Relaxed structures from a DFT study of an O vacancy near the interface of SiO2 on Si3N4

They can include metastable forms and reference structures, such as a clean host or a free molecule. Learned potentials proposed many of the starting structures, and made any amorphous part.

A periodic cell (H22N162O149Si194), relaxed in HSE06:
527
Lattice="11.3 11.3 0 -11.3 11.3 0 0.0291 0.0511 25.4063" pbc="T T T"
O -4.998 10.148 0.141
O 6.302 10.148 0.139
Si -4.433 8.629 0.25
Si 6.866 8.628 0.243
Si -8.085 9.715 0.302
Si 3.215 9.734 0.305
O -0.804 10.593 0.333
O 10.497 10.589 0.33
O -2.295 5.911 0.355
N 1.793 6.48 0.351
N -0.582 7.875 0.435
O -2.293 17.198 0.366
N 1.788 17.77 0.359
N -0.587 19.17 0.45
Si -1.667 2.26 0.697
Si -1.668 13.553 0.705
O 4.997 5.926 0.794
N -7.109 8.363 0.823
N 4.195 8.373 0.808
O 5.002 17.218 0.794
O -0.218 2.955 0.949
N 1.678 9.271 0.879
O -0.217 14.247 0.949
N 1.675 20.564 0.876
Si 1.153 2.033 1.059
N -7.525 11.138 1.078
N 3.779 11.148 1.089
Si 1.156 13.328 1.074
Si -5.174 16.102 1.089
Si 6.135 16.096 1.082
N -3.001 3.102 1.297
Si 3.479 3.84 1.33
Si -5.794 10.915 1.282
Si 5.51 10.913 1.285
N -2.999 14.399 1.303
Si 3.483 15.137 1.337
Si -1.292 6.622 1.407
Si -1.293 17.913 1.417
N -5.034 12.342 1.623
N 6.271 12.338 1.626
O -8.744 13.85 1.678
O 2.557 13.851 1.695
N -6.212 14.819 1.73
N 5.094 14.815 1.728
N -4.674 7.969 1.834
N 6.626 7.966 1.828
N -2.037 12.175 1.841
N 9.267 12.179 1.829
Si -0.68 11.133 1.892
Si 10.623 11.135 1.886
N -0.098 5.516 2.005
Si 1.523 6.141 1.971
N -0.097 16.809 2.014
Si 1.523 17.436 1.98
Si -3.527 12.901 2.085
Si 7.777 12.902 2.08
N 0.681 0.889 2.212
N 0.678 12.186 2.224
N 2.713 4.971 2.34
N 2.718 16.269 2.346
N -4.185 5.286 2.43
Si -6.268 8.422 2.381
Si 5.032 8.419 2.372
N -4.189 16.585 2.434
Si 1.306 9.197 2.575
Si 1.303 20.496 2.575
Si -5.783 13.461 2.726
Si 5.522 13.458 2.726
Si -3.263 3.897 2.808
N -6.098 10.063 2.799
N 5.204 10.058 2.8
Si -3.266 15.196 2.813
N -2.151 7.113 2.895
H -1.026 9.056 2.943
N -0.315 9.774 2.857
Si -7.548 11.024 2.877
Si 3.756 11.023 2.883
N -2.152 18.408 2.9
H -1.027 20.362 2.943
N -0.316 21.079 2.855
Si -3.906 6.926 2.954
Si -3.906 18.226 2.953
N 1.476 7.548 3.08
N 1.471 18.848 3.084
N -4.228 13.849 3.42
N 7.078 13.849 3.416
Si -0.32 4.622 3.457
H 3.625 6.884 3.462
N -8.917 10.186 3.51
N 2.384 10.187 3.511
Si -0.321 15.917 3.466
H 3.617 18.201 3.475
N -6.997 12.568 3.628
N 4.308 12.568 3.633
N 0.875 3.426 3.74
N -1.808 3.85 3.742
N -6.899 7.494 3.694
N 4.404 7.484 3.683
N 0.875 14.725 3.748
N -1.81 15.145 3.748
Si 0.711 1.695 3.826
Si 2.379 4.24 3.849
Si 0.708 12.994 3.835
Si 2.379 15.54 3.853
H -1.565 1.883 4.105
H -1.568 13.18 4.111
N -0.833 1.28 4.443
Si -1.646 6.721 4.53
N -0.834 12.582 4.456
Si -1.647 18.014 4.533
N -0.14 5.999 4.642
N -4.479 7.38 4.578
N 6.824 7.378 4.576
N -0.141 17.296 4.65
N 2.413 5.664 4.734
Si 1.344 6.917 4.725
N 2.411 16.967 4.734
Si 1.341 18.219 4.729
N -9.34 12.44 4.901
N 1.962 12.44 4.904
N 3.43 3.521 4.99
N 3.429 14.825 4.997
N -2.864 5.558 5.108
Si -9.405 10.716 5.098
Si 1.894 10.715 5.098
Si -7.775 13.159 5.104
Si 3.525 13.162 5.103
N -2.865 16.852 5.111
Si -6.059 7.207 5.161
Si 5.241 7.199 5.152
H -3.878 13.751 5.219
H 7.425 13.763 5.196
Si -2.268 4.027 5.46
Si -2.271 15.32 5.465
N 0.327 10.412 5.673
N 0.328 21.71 5.67
N -2.04 7.782 5.839
Si -1.016 11.609 5.787
Si 10.284 11.606 5.775
N -2.038 19.076 5.841
Si -3.517 6.85 5.918
Si -3.517 18.147 5.916
Si 3.311 4.982 5.959
N 4.871 5.656 6.014
N -3.228 14.003 5.972
N 8.068 14.014 5.957
Si 3.307 16.29 5.961
N 4.866 16.966 6.019
N 1.857 7.691 6.213
N -8.227 10.141 6.24
N 3.073 10.133 6.233
N 1.859 18.997 6.215
N -2.379 10.685 6.282
N 8.922 10.678 6.267
H -0.461 5.018 6.378
H -5.745 10.666 6.431
H 5.56 10.669 6.387
H -0.469 16.316 6.385
N 5.063 8.269 6.543
N -6.236 8.274 6.556
N -1.133 4.316 6.663
N -7.12 12.831 6.682
N 4.182 12.828 6.676
N -1.136 15.609 6.668
Si -7.945 8.522 6.799
Si 3.356 8.514 6.794
Si -2.01 9.085 6.889
Si 4.291 11.122 6.949
Si -2.007 20.382 6.886
Si -7.018 11.129 6.973
N -0.571 0.848 7.313
N -0.563 12.145 7.325
N 2.287 5.157 7.372
N -4.298 6.556 7.393
Si 0.359 10.633 7.38
N 2.282 16.47 7.372
Si -5.501 16.561 7.424
Si 5.793 16.573 7.429
N -4.298 17.849 7.388
Si 0.353 21.937 7.376
Si 7.47 13.789 7.544
Si -3.82 13.78 7.565
N 6.064 14.844 7.641
Si 1.837 6.779 7.737
N -3.603 9.161 7.742
N 7.69 9.158 7.725
Si 7.98 10.891 7.738
N -5.227 14.834 7.651
Si 1.832 18.093 7.745
Si -4.972 8.136 7.85
Si 6.326 8.128 7.836
Si -3.312 10.894 7.763
N -0.545 9.277 7.94
N -4.499 12.165 7.925
N 6.799 12.167 7.901
N -0.545 20.584 7.945
N -9.67 11.508 8.137
N 1.643 11.504 8.132
Si -6.617 13.842 8.087
Si 4.678 13.846 8.073
Si -1.046 3.794 8.249
N 0.587 3.155 8.271
N 3.177 7.67 8.317
N 0.589 14.454 8.274
Si -1.045 15.09 8.255
N 3.168 18.991 8.328
Si 0.531 1.492 8.407
Si 0.546 12.789 8.411
N -2.372 2.712 8.501
N -2.361 14.001 8.526
Si 1.962 4.056 8.633
Si 1.958 15.366 8.628
N -7.085 10.846 8.702
N 4.23 10.83 8.673
N 4.912 5.524 8.841
N 4.91 16.845 8.849
N 0.587 6.933 8.932
N -8.029 14.38 8.881
N 3.268 14.388 8.871
N 0.581 18.256 8.938
N -2.416 11.166 9.203
N 8.873 11.156 9.181
Si -5.633 11.668 9.24
Si 5.666 11.668 9.215
Si 0.241 8.589 9.278
Si 0.236 19.909 9.296
Si 4.307 6.995 9.43
N 5.625 8.128 9.444
Si 2.613 10.945 9.406
Si -8.71 10.973 9.43
Si 4.304 18.318 9.44
N -5.678 8.151 9.462
N -1.076 4.851 9.599
Si -1.857 12.749 9.604
Si 9.405 12.752 9.572
N -1.078 16.16 9.594
H -6.023 16.26 9.598
H 5.284 16.287 9.607
N -6.201 13.157 9.711
N 5.1 13.156 9.688
N 1.706 9.516 9.814
N 1.688 20.852 9.858
N -0.216 1.262 9.963
N -0.171 12.549 9.978
H -1.92 4.818 10.15
H -1.921 16.125 10.146
N 1.712 4.819 10.171
Si 0.253 5.733 10.205
N 1.708 16.143 10.153
Si 0.244 17.049 10.2
N 6.463 10.643 10.276
N -4.821 10.656 10.306
Si -7.734 13.592 10.415
Si 3.574 13.592 10.398
Si -3.232 11.186 10.697
Si 8.04 11.179 10.666
N -8.898 12.296 10.662
N 2.459 12.263 10.658
Si -5.422 9.142 10.842
Si 5.866 9.13 10.812
N -0.38 8.678 10.877
N -0.399 19.991 10.887
N 3.872 6.465 11.023
H -2.484 7.039 11.009
N -2.794 12.868 11.022
N 8.432 12.875 10.962
N 3.87 17.794 11.033
H -2.504 18.352 11.044
Si 2.922 16.327 11.339
Si 0.639 0.856 11.366
Si 2.926 5.01 11.363
Si 1.207 9.177 11.419
Si 0.716 12.118 11.366
Si 1.173 20.514 11.457
N -7.622 14.767 11.717
N 3.633 14.766 11.7
N -0.118 6.261 11.839
Si -1.321 7.539 11.754
N -0.134 17.564 11.836
Si -1.33 18.851 11.772
O -4.244 8.737 11.917
O 7.031 8.745 11.908
N 4.466 9.148 11.853
N -6.816 9.177 11.913
N 1.093 10.631 12.229
N -2.572 10.733 12.241
N 8.645 10.77 12.242
Si -7.533 7.644 12.314
Si 3.786 7.62 12.29
N -10.346 10.679 12.268
N 2.07 8.012 12.385
N 2.04 19.317 12.384
Si -2.143 12.427 12.526
Si 9.043 12.479 12.487
N -0.539 1.58 12.59
N -0.422 12.79 12.621
O 2.231 5.424 12.791
O 2.226 16.716 12.769
Si 1.163 6.639 12.934
O -5.689 16.052 12.934
Si 1.154 17.923 12.926
Si -3.846 9.922 13.001
Si 7.356 9.956 12.983
N -5.182 11.065 13.034
N 5.989 11.071 13.007
O 5.52 16.017 12.978
Si -6.743 14.828 13.249
N -1.717 8.147 13.303
Si 4.479 10.234 13.27
Si -6.668 10.253 13.308
Si 4.43 14.819 13.275
N -1.686 19.486 13.322
H -1.127 8.938 13.539
O -8.014 11.142 13.496
H -1.142 20.322 13.499
Si 2.13 10.707 13.593
O 7.965 12.963 13.633
O 5.304 13.521 13.617
O -5.82 13.561 13.59
N 4.672 7.072 13.739
O -3.184 12.913 13.71
N -6.658 7.062 13.758
Si -9.573 10.758 13.78
Si -5.331 5.946 13.932
O -3.872 6.72 13.903
Si 6.441 12.447 13.93
Si -5.28 17.279 13.907
O -3.834 18.065 13.881
Si -4.737 12.444 13.958
Si 0.105 1.876 14.122
O 1.759 12.193 14.108
Si 0.345 13.014 14.113
O 1.162 3.089 14.198
O 0.884 14.5 14.434
O 0.822 7.023 14.484
Si -2.907 7.915 14.51
O 0.849 18.2 14.505
Si -2.902 19.274 14.507
O 3.606 3.711 14.593
N -3.737 9.42 14.646
N 7.513 9.452 14.624
O -10.357 11.876 14.604
O 3.45 14.978 14.602
O 1.61 9.612 14.69
O 1.558 20.736 14.658
N -6.448 9.557 14.892
N 4.791 9.586 14.889
O -1.071 2.125 15.179
Si -6.782 7.931 15.248
Si 4.505 7.943 15.225
O -0.699 12.543 15.256
O 6.149 16.45 15.343
O -5.095 16.49 15.32
Si 2.246 3.294 15.401
Si 1.548 8.164 15.413
O 6.364 11.842 15.447
Si 1.542 19.338 15.448
O -4.878 11.827 15.468
Si 2.116 14.659 15.497
Si -5.006 10.189 15.623
Si 6.244 10.209 15.61
O 3.031 7.658 15.791
O 3.055 18.946 15.846
O -2.184 7.757 15.944
O -2.219 19.119 15.962
O -8.873 13.188 16.236
O -5.661 7.403 16.326
O 5.612 7.427 16.317
O 1.553 4.385 16.433
O 2.215 13.27 16.395
O 1.592 15.841 16.514
Si -4.966 5.973 16.718
Si -0.993 13.122 16.738
Si -4.978 17.305 16.707
Si -1.055 1.998 16.782
O -0.76 5.828 16.82
O 0.829 8.371 16.836
O -0.76 14.7 16.809
O -0.794 17.198 16.884
O 0.81 19.585 16.856
O -2.517 12.841 17.127
Si -1.989 6.793 17.22
O -5.147 9.96 17.233
O 6.138 9.986 17.227
O 8.762 12.867 17.178
Si -2.026 18.161 17.247
O 0.096 0.986 17.265
O -3.458 6.087 17.303
Si 0.137 15.947 17.275
O -3.493 17.454 17.342
Si 0.234 4.683 17.374
Si -9.599 12.218 17.366
O -0.711 3.393 17.473
O -9.32 10.6 17.471
O 1.927 10.672 17.586
Si 1.657 12.293 17.601
O 0.06 12.431 17.737
O -5.831 16.448 17.733
O 5.509 16.446 17.791
Si 1.204 9.303 18.117
Si 1.228 20.579 18.078
O -6.606 14.112 18.377
O 4.753 14.098 18.423
Si -3.311 13.094 18.504
O -4.013 14.557 18.534
O -1.647 7.505 18.649
Si -5.457 10.78 18.602
Si 5.868 10.773 18.623
Si 8.004 13.096 18.573
O 7.325 14.566 18.648
O -6.905 11.485 18.746
O -4.441 12 18.668
O 6.872 12.002 18.711
O -9.023 12.891 18.724
Si -5.481 15.227 18.715
O -1.67 18.873 18.669
O -0.182 21.023 18.744
O -0.232 9.696 18.755
O 4.426 11.475 18.82
Si 5.852 15.232 18.782
O 0.607 5.077 18.88
O 2.356 12.919 18.903
O 0.329 15.976 18.867
Si -7.46 12.959 19.127
O 2.122 19.715 19.145
O 2.085 8.414 19.18
Si 3.929 12.962 19.225
Si -1.34 8.829 19.552
Si -1.304 20.186 19.559
O -2.264 12.832 19.699
O 9.081 12.787 19.727
O -2.759 9.555 19.774
O 8.596 9.639 19.806
O 6.074 9.828 19.929
O -5.274 9.853 19.923
O 3.845 6.582 20.199
O -5.532 15.944 20.157
O 5.763 15.943 20.221
O 3.82 17.845 20.189
Si 0.684 16.152 20.426
Si 2.464 18.728 20.402
Si 0.747 4.971 20.482
Si 2.506 7.481 20.462
O 1.85 3.816 20.723
O -7.369 13.414 20.672
O 1.871 15.097 20.722
O 1.238 17.674 20.656
O 4.044 13.455 20.757
O 1.318 6.444 20.896
Si -3.944 9.846 20.852
Si 7.39 9.858 20.877
Si 4.855 5.627 21.061
O -0.719 8.727 21.061
Si 4.829 16.934 21.092
O -0.674 20.06 21.06
Si -2.339 12.289 21.221
O -0.638 4.551 21.271
Si 8.979 12.295 21.264
O -0.649 15.802 21.321
Si 3.146 3.252 21.505
O -3.645 11.332 21.471
O 7.667 11.342 21.521
Si 3.159 14.56 21.539
O -1.076 11.346 21.577
O 10.245 11.37 21.647
O 2.865 8.46 21.713
O 2.776 19.661 21.701
O 4.013 4.551 21.938
O -2.332 2.42 22.037
O 5.802 6.549 21.965
O -5.538 6.582 21.979
O -4.047 8.73 22.02
O 7.288 8.715 22.02
O -2.34 13.68 22.049
O 3.983 15.88 21.991
Si -0.478 9.951 22.13
Si -0.455 21.262 22.157
Si -1.251 3.566 22.449
O -10.176 10.254 22.391
O 1.1 10.255 22.358
Si -1.267 14.821 22.486
O -8.627 13.78 22.817
O 2.658 13.767 22.826
Si -4.503 7.419 22.88
Si 6.818 7.403 22.875
O -0.008 2.701 22.989
Si 2.175 9.207 22.96
O -0.022 13.962 23.033
Si 2.164 20.455 22.96
O -3.229 6.489 23.269
O -3.213 17.774 23.282
O -1.179 9.475 23.502
O -1.171 20.755 23.509
Si 1.412 2.954 23.676
O -1.966 4.35 23.677
O 1.455 4.632 23.747
Si 1.404 14.239 23.697
O -1.987 15.608 23.706
O 1.268 8.148 23.794
O 1.446 15.917 23.762
O 1.241 19.419 23.801
O 3.675 6.55 24.012
O 3.667 17.848 24.026
O -8.084 9.765 24.051
O 3.205 9.831 24.059
Si -2.971 5.371 24.428
N -5.192 7.789 24.403
N 6.113 7.786 24.391
Si -2.974 16.655 24.444
Si 2.538 5.513 24.587
Si 2.533 16.803 24.595
H -1.766 13.116 24.742
H 9.541 13.135 24.728
O 1.498 1.902 24.905
O 1.514 13.188 24.925
O -4.374 4.764 25.018
O -4.383 16.063 25.028
Si -6.596 7.164 25.146
Si 4.707 7.168 25.136
Si -1.345 9.276 25.092
Si -1.344 20.568 25.099
O 3.349 4.244 25.19
O 3.348 15.537 25.196
Si 1.072 7.997 25.386
O -2.861 8.888 25.361
O 8.438 8.888 25.36
Si 1.064 19.284 25.395
